Relaxed structures: Fm-3m Pd(100) on I41/amd Mo2N(001)

5 cells of Pd(100) on 2 of Mo2N(001), with [031] along [110]; the film is strained by −2.3% and −2.3% in the plane and +3.5% along its normal. The learned potential PET-MAD placed the film on the substrate, for up to three pairs of terminations. DFT then relaxed up to 6 Å on each side of the interface, with the rest of the substrate held and the rest of the film rigid, and the same atoms of each slab alone.

The interface (Mo24N12Pd30), relaxed in r2SCAN+rVV10:
66
Lattice="4.2552 4.2552 0 -4.2552 4.2552 0 0 0 35.84" pbc="T T F"
N -0.026 2.052 6.711
N -0.027 6.308 6.711
Mo -2.152 2.256 7.006
Mo 2.103 2.256 7.006
Mo -0.014 4.224 7.053
Mo -0.014 8.479 7.053
Mo -2.152 4.263 8.763
Mo 2.103 4.263 8.763
Mo -0.029 2.08 8.88
Mo -0.029 6.335 8.88
N 2.089 2.107 9.003
N 2.089 6.362 9.003
Mo -0.034 4.277 10.807
Mo 4.222 4.277 10.807
N -2.177 4.256 10.889
N 2.078 4.256 10.889
Mo -2.11 2.131 11.073
Mo -2.11 6.386 11.073
Mo -0.016 2.129 12.736
Mo 0 6.381 12.703
N -0.005 4.248 12.926
N -0.004 8.503 12.921
Mo -2.128 4.246 12.962
Mo 2.127 4.257 12.965
N -0.006 6.377 14.745
Mo -2.13 2.131 14.796
N 0.001 2.13 14.843
Mo -2.132 6.372 14.863
Mo 4.233 4.241 15.052
Mo 0.036 4.265 15.066
Mo -2.117 4.247 16.782
Mo 2.135 4.264 16.769
Mo -0.028 6.405 16.846
N 2.095 6.383 16.848
Mo -0.023 2.095 16.926
N -2.125 6.38 16.978
Pd -3.482 4.454 19.013
Pd 1.645 2.786 19.081
Pd -0.883 3.677 19.076
Pd 2.537 5.347 19.15
Pd -0.02 6.172 19.275
Pd -0.025 1.93 21.148
Pd -2.562 2.802 21.168
Pd 3.372 3.637 21.177
Pd 0.835 4.459 21.18
Pd -1.766 5.324 21.164
Pd 1.669 2.775 23.199
Pd -0.881 3.633 23.194
Pd -3.434 4.48 23.2
Pd 2.532 5.337 23.191
Pd -0.026 6.181 23.173
Pd -0.028 1.928 25.207
Pd -2.581 2.779 25.207
Pd 3.377 3.63 25.207
Pd 0.823 4.481 25.207
Pd -1.73 5.332 25.207
Pd 1.67 2.773 27.212
Pd -0.883 3.624 27.212
Pd -3.436 4.475 27.212
Pd 2.521 5.326 27.212
Pd -0.032 6.177 27.212
Pd -0.032 1.922 29.207
Pd -2.585 2.773 29.207
Pd 3.372 3.624 29.207
Pd 0.819 4.476 29.207
Pd -1.734 5.327 29.207

The strained slab of Fm-3m Pd(100) alone (Pd30), relaxed in r2SCAN+rVV10:
30
Lattice="4.2552 4.2552 0 -4.2552 4.2552 0 0 0 23.04" pbc="T T F"
Pd 1.798 2.654 6.516
Pd -0.755 3.506 6.517
Pd -3.309 4.357 6.516
Pd 2.648 5.207 6.517
Pd 0.096 6.059 6.516
Pd 0.094 1.804 8.503
Pd -2.459 2.655 8.502
Pd 3.498 3.505 8.503
Pd 0.946 4.357 8.503
Pd -1.607 5.208 8.503
Pd 1.794 2.654 10.507
Pd -0.759 3.506 10.506
Pd -3.312 4.357 10.507
Pd 2.645 5.208 10.507
Pd 0.092 6.059 10.507
Pd 0.091 1.803 12.517
Pd -2.462 2.654 12.517
Pd 3.495 3.505 12.517
Pd 0.942 4.356 12.517
Pd -1.611 5.207 12.517
Pd 1.789 2.648 14.522
Pd -0.764 3.499 14.522
Pd -3.317 4.35 14.522
Pd 2.64 5.201 14.522
Pd 0.087 6.052 14.522
Pd 0.087 1.797 16.517
Pd -2.466 2.648 16.517
Pd 3.491 3.499 16.517
Pd 0.938 4.35 16.517
Pd -1.615 5.201 16.517
